Relaxed crystal structures

Co2S2BrCl (Pmm2), relaxed in r2SCAN+rVV10:
{"group": "Pmm2", "cell": {"a": 3.327, "b": 4.415, "c": 7.603}, "sites": [["Co", "1a", 0, 0, 0], ["Co", "1d", 0.5, 0.5, 0.2559], ["S", "1b", 0, 0.5, 0.0632], ["S", "1c", 0.5, 0, 0.1929], ["Br", "1b", 0, 0.5, 0.4814], ["Cl", "1c", 0.5, 0, 0.7951]]}

W2SeS2Cl (Pmm2), relaxed in r2SCAN+rVV10:
{"group": "Pmm2", "cell": {"a": 3.164, "b": 4.713, "c": 7.365}, "sites": [["W", "1a", 0, 0, 0], ["W", "1d", 0.5, 0.5, 0.1624], ["S", "1b", 0, 0.5, -0.0918], ["S", "1c", 0.5, 0, 0.2519], ["Se", "1b", 0, 0.5, 0.4326], ["Cl", "1c", 0.5, 0, 0.7368]]}

Hf2OSeS2 (Pmm2), relaxed in r2SCAN+rVV10:
{"group": "Pmm2", "cell": {"a": 3.547, "b": 4.927, "c": 7.111}, "sites": [["Hf", "1a", 0, 0, 0], ["Hf", "1d", 0.5, 0.5, 0.3857], ["S", "1b", 0, 0.5, 0.1136], ["S", "1c", 0.5, 0, 0.301], ["Se", "1b", 0, 0.5, 0.6404], ["O", "1c", 0.5, 0, 0.8796]]}

HfZrO2S2 (R3m), relaxed in r2SCAN+rVV10:
{"group": "R3m", "cell": {"a": 3.597, "c": 26.733}, "sites": [["Hf", "3a", 0, 0, 0.113], ["Zr", "3a", 0, 0, 0.8882], ["O", "3a", 0, 0, 0.194], ["O", "3a", 0, 0, 0.8065], ["S", "3a", 0, 0, 0.3911], ["S", "3a", 0, 0, 0.6111]]}

HfZrO2S2 (R-3m), relaxed in r2SCAN+rVV10:
{"group": "R-3m", "cell": {"a": 3.607, "c": 53.056}, "sites": [["Zr", "3a", 0, 0, 0], ["Zr", "3b", 0, 0, 0.5], ["Hf", "6c", 0, 0, 0.3879], ["O", "6c", 0, 0, 0.3472], ["O", "6c", 0, 0, 0.0412], ["S", "6c", 0, 0, 0.251], ["S", "6c", 0, 0, 0.1389]]}

HfZrO2S2 (P4mm), relaxed in r2SCAN+rVV10:
{"group": "P4mm", "cell": {"a": 3.575, "c": 6.35}, "sites": [["Hf", "1a", 0, 0, 0.193], ["Zr", "1b", 0.5, 0.5, 0.8004], ["O", "2c", 0.5, 0, 0], ["S", "1a", 0, 0, 0.6258], ["S", "1b", 0.5, 0.5, 0.3683]]}

HfZrO2S2 (P21), relaxed in r2SCAN+rVV10:
{"group": "P2_1", "cell": {"a": 5.685, "b": 5.685, "c": 5.685, "beta": 89.95}, "sites": [["Hf", "2a", 0.0697, 0.071, 0.8206], ["Zr", "2a", 0.4289, 0.93, 0.3204], ["S", "2a", 0.3308, 0.3334, 0.0832], ["S", "2a", 0.1656, 0.6682, 0.582], ["O", "2a", 0.6565, 0.6552, 0.4028], ["O", "2a", 0.8464, 0.3451, 0.9073]]}

HfZrO2S2 (R3m), relaxed in r2SCAN+rVV10:
{"group": "R3m", "cell": {"a": 3.61, "c": 53.001}, "sites": [["Hf", "3a", 0, 0, 0], ["Zr", "3a", 0, 0, 0.4996], ["Hf", "3a", 0, 0, 0.3876], ["Zr", "3a", 0, 0, 0.6121], ["O", "3a", 0, 0, 0.3469], ["O", "3a", 0, 0, 0.6533], ["O", "3a", 0, 0, 0.0408], ["O", "3a", 0, 0, 0.9591], ["S", "3a", 0, 0, 0.2505], ["S", "3a", 0, 0, 0.7486], ["S", "3a", 0, 0, 0.1386], ["S", "3a", 0, 0, 0.8608]]}
